Relaxed structures: monolayer HfS2 on ZrSiSe

The learned potential PET-MAD placed the sheet on the contact. DFT then relaxed the sheet and the contact's outer planes.

The sheet on a slab of the contact (Hf8S16Se28Si28Zr28), relaxed in r2SCAN+rVV10:
108
Lattice="3.6332 0 0 0 25.1718 0 0 0 35.5364" pbc="T T F"
Se 1.817 1.798 7.097
Se 1.817 5.394 7.097
Se 1.817 8.99 7.097
Se 1.817 12.586 7.097
Se 1.817 16.182 7.097
Se 1.817 19.778 7.097
Se 1.817 23.374 7.097
Zr 0 0 8.22
Zr 0 3.596 8.22
Zr 0 7.192 8.22
Zr 0 10.788 8.22
Zr 0 14.384 8.22
Zr 0 17.98 8.22
Zr 0 21.576 8.22
Si 1.817 0 10.362
Si 0 1.798 10.362
Si 1.817 3.596 10.362
Si 0 5.394 10.362
Si 1.817 7.192 10.362
Si 0 8.99 10.362
Si 1.817 10.788 10.362
Si 0 12.586 10.362
Si 1.817 14.384 10.362
Si 0 16.182 10.362
Si 1.817 17.98 10.362
Si 0 19.778 10.362
Si 1.817 21.576 10.362
Si 0 23.374 10.362
Zr 1.817 1.798 12.522
Zr 1.817 5.394 12.522
Zr 1.817 8.99 12.522
Zr 1.817 12.586 12.522
Zr 1.817 16.182 12.522
Zr 1.817 19.778 12.522
Zr 1.817 23.374 12.522
Se 0 0 13.54
Se 0 3.596 13.54
Se 0 7.192 13.54
Se 0 10.788 13.54
Se 0 14.384 13.54
Se 0 17.98 13.54
Se 0 21.576 13.54
Se 1.817 1.798 15.653
Se 1.817 5.394 15.653
Se 1.817 8.99 15.653
Se 1.817 12.586 15.653
Se 1.817 16.182 15.653
Se 1.817 19.778 15.653
Se 1.817 23.374 15.653
Zr 0 0 16.671
Zr 0 3.596 16.671
Zr 0 7.192 16.671
Zr 0 10.788 16.671
Zr 0 14.384 16.671
Zr 0 17.98 16.671
Zr 0 21.576 16.671
Si 1.816 0.002 18.83
Si 0 1.799 18.835
Si 1.817 3.597 18.828
Si 0 5.394 18.832
Si 1.817 7.192 18.826
Si 3.633 8.99 18.831
Si 1.817 10.787 18.826
Si 0 12.585 18.834
Si 1.817 14.383 18.829
Si 0 16.18 18.836
Si 1.816 17.979 18.831
Si 0 19.778 18.838
Si 1.817 21.576 18.831
Si 0 23.374 18.837
Zr 1.816 1.804 20.976
Zr 1.817 5.394 20.972
Zr 1.815 8.988 20.971
Zr 1.817 12.584 20.974
Zr 1.816 16.176 20.978
Zr 1.817 19.78 20.979
Zr 1.816 23.374 20.977
Se 3.63 0.009 22.08
Se 0.002 3.604 22.095
Se 3.632 7.196 22.074
Se 3.632 10.78 22.076
Se 0.002 14.375 22.099
Se 3.631 17.974 22.084
Se 0.003 21.579 22.11
S 1.993 8.894 25.2
S 1.994 2.493 25.35
S 0.181 5.666 25.256
S 0.18 12.081 25.321
S 1.993 15.23 25.45
S 0.181 24.513 25.519
S 0.18 18.327 25.586
S 1.994 21.419 25.589
Hf 0.178 7.811 26.629
Hf 1.996 4.651 26.716
Hf 1.995 10.969 26.706
Hf 0.178 1.504 26.841
Hf 0.178 14.119 26.846
Hf 1.995 17.257 26.998
Hf 0.178 20.397 27.048
Hf 1.997 23.534 26.999
S 1.995 6.789 28.083
S 0.178 9.877 28.107
S 0.179 3.656 28.19
S 1.995 13.001 28.23
S 1.996 0.526 28.328
S 0.178 16.14 28.385
S 1.995 19.327 28.473
S 0.179 22.511 28.458
